Relaxed point defects in NdCuAl3 (I4mm)

Each is one defect in a periodic cell, named by the atoms that it adds and removes. Nearby atoms may have rearranged, and its site needn't be the most stable one. Unless it was free, the lattice is the bulk crystal's, which may come from another functional.

One interstitial H atom (Al6Cu2HNd2), relaxed in r2SCAN with the lattice free:
11
Lattice="4.2226 4.2254 0.0055 4.2211 -4.2239 0.0033 6.3261 -6.3373 -5.3446" pbc="T T T"
Al 8.523 -8.442 -4.291
Al 8.501 -4.251 -4.342
Al 8.471 -2.122 -2.695
Al 6.423 -4.216 -2.63
Al 4.278 -2.121 -2.638
Al 6.391 -0.019 -2.629
Cu 2.178 -2.113 -1.398
Cu 6.384 -2.124 -1.377
H 5.17 2.114 -0.325
Nd 0.056 -0.005 -0.002
Nd 4.291 -0.012 -0.003
